Relaxed surfaces of AgInGaAsS2 (Imm2)

Miller indices refer to the conventional cell with roughly a = 4.1 Å, b = 4.1 Å, c = 17.2 Å. A slab's termination, or an adsorbate's site, needn't be the most stable one. Unless it was free, the lattice is the bulk crystal's, which may come from another functional.

A (001) slab (4 Ag, 4 As, 4 Ga, 4 In and 8 S atoms), relaxed in r2SCAN with the first 12 atoms held:
24
Lattice="5.6727 0 0 0.044 5.6725 0 0 0 32.2547" pbc="T T F"
As 1.429 1.418 11.925
As 4.288 4.254 11.925
Ga 0 0 13.296
Ga 2.858 2.836 13.296
S 4.266 1.418 14.569
S 1.451 4.254 14.569
Ag 2.836 0 16.127
Ag 0.022 2.836 16.127
S 1.429 1.418 17.733
S 4.288 4.254 17.733
In 0 0 19.205
In 2.858 2.836 19.205
Ag 0 0 8.475
S 4.046 1.639 8.768
S 1.671 4.033 8.768
In 2.836 0 10.267
In 0.022 2.836 10.267
As 4.255 1.429 20.853
As 1.462 4.244 20.853
Ga 2.836 0 22.248
Ga 0.022 2.836 22.248
S 1.235 1.226 23.547
S 4.481 4.447 23.547
Ag 2.858 2.836 23.99

A (001) slab (2 Ag, 2 As, 2 Ga, 2 In and 4 S atoms), relaxed in r2SCAN with the first 5 atoms held:
12
Lattice="3.9956 0 0 0 4.0267 0 0 0 30.6492" pbc="T T F"
Ga 1.998 2.013 11.69
S 0 2.013 12.963
Ag 0 0 14.522
S 1.998 0 16.127
In 1.998 2.013 17.6
S 0 2.013 7.21
In 0 0 8.587
As 1.998 0 10.333
As 0 2.013 19.289
Ga 0 0 20.65
S 1.998 0 21.992
Ag 1.998 2.013 23.316

A (116) slab (6 Ag, 6 As, 6 Ga, 6 In and 12 S atoms), relaxed in r2SCAN with the first 12 atoms held:
36
Lattice="5.6727 0 0 -0.0661 12.3328 0 0 0 24.8948" pbc="T T F"
S 4.288 8.875 11.306
S 4.332 0.79 11.436
In 2.902 2.834 11.425
Ag 2.858 10.982 11.355
As 4.31 5.005 11.536
Ga 2.88 6.975 11.454
S 1.473 6.919 13.359
Ag 0.044 9.025 13.408
In 0.088 0.877 13.479
Ga 0.066 5.019 13.507
S 1.451 11.166 13.489
As 1.495 3.048 13.589
S 3.89 0.39 7.077
As 4.522 9.171 7.151
S 4.48 4.825 7.254
In 3.372 6.966 7.727
Ag 3.366 2.669 7.794
Ga 3.022 10.899 7.972
Ag 5.424 0.71 9.016
Ga -0.045 8.963 9.348
S 1.411 2.684 9.418
In 0.109 4.782 9.385
S 1.238 10.918 9.39
As 1.465 7.004 9.467
S 4.308 5.054 15.38
S 4.104 9.131 15.448
Ga 3.02 3.127 15.502
As 4.338 1.069 15.646
Ag 2.526 7.016 15.749
In 2.772 11.231 15.651
Ag 0.534 5.191 17.036
Ga 0.592 1.053 17.085
In 0.197 9.26 17.155
S 1.729 2.99 17.426
S 1.333 7.309 17.935
As 1.488 11.382 17.97
